Relaxed crystal structures

MgNiBi (F-43m), relaxed in r2SCAN:
{"group": "F-43m", "cell": {"a": 6.2}, "sites": [["Mg", "4a", 0, 0, 0], ["Ni", "4c", 0.25, 0.25, 0.25], ["Bi", "4b", 0.5, 0.5, 0.5]]}

MgPdBi (F-43m), relaxed in r2SCAN:
{"group": "F-43m", "cell": {"a": 6.461}, "sites": [["Mg", "4a", 0, 0, 0], ["Pd", "4c", 0.25, 0.25, 0.25], ["Bi", "4b", 0.5, 0.5, 0.5]]}

ZrNiBi (F-43m), relaxed in r2SCAN:
{"group": "F-43m", "cell": {"a": 6.24}, "sites": [["Zr", "4a", 0, 0, 0], ["Ni", "4c", 0.25, 0.25, 0.25], ["Bi", "4b", 0.5, 0.5, 0.5]]}

LiPdBi (F-43m), relaxed in r2SCAN:
{"group": "F-43m", "cell": {"a": 6.327}, "sites": [["Li", "4a", 0, 0, 0], ["Pd", "4c", 0.25, 0.25, 0.25], ["Bi", "4b", 0.5, 0.5, 0.5]]}

ScIrBi (F-43m), relaxed in PBEsol:
{"group": "F-43m", "cell": {"a": 6.403}, "sites": [["Sc", "4a", 0, 0, 0], ["Ir", "4c", 0.25, 0.25, 0.25], ["Bi", "4b", 0.5, 0.5, 0.5]]}

PdZnBi (F-43m), relaxed in PBEsol:
{"group": "F-43m", "cell": {"a": 6.297}, "sites": [["Zn", "4a", 0, 0, 0], ["Pd", "4c", 0.25, 0.25, 0.25], ["Bi", "4b", 0.5, 0.5, 0.5]]}

CaPdBi (F-43m), relaxed in r2SCAN:
{"group": "F-43m", "cell": {"a": 6.752}, "sites": [["Ca", "4a", 0, 0, 0], ["Pd", "4c", 0.25, 0.25, 0.25], ["Bi", "4b", 0.5, 0.5, 0.5]]}

NaCdBi (F-43m), relaxed in r2SCAN:
{"group": "F-43m", "cell": {"a": 7.022}, "sites": [["Na", "4a", 0, 0, 0], ["Cd", "4c", 0.25, 0.25, 0.25], ["Bi", "4b", 0.5, 0.5, 0.5]]}

CaHgBi (F-43m), relaxed in PBEsol:
{"group": "F-43m", "cell": {"a": 7.14}, "sites": [["Ca", "4a", 0, 0, 0], ["Hg", "4c", 0.25, 0.25, 0.25], ["Bi", "4b", 0.5, 0.5, 0.5]]}

LiCdBi (F-43m), relaxed in r2SCAN:
{"group": "F-43m", "cell": {"a": 6.813}, "sites": [["Li", "4a", 0, 0, 0], ["Cd", "4c", 0.25, 0.25, 0.25], ["Bi", "4b", 0.5, 0.5, 0.5]]}
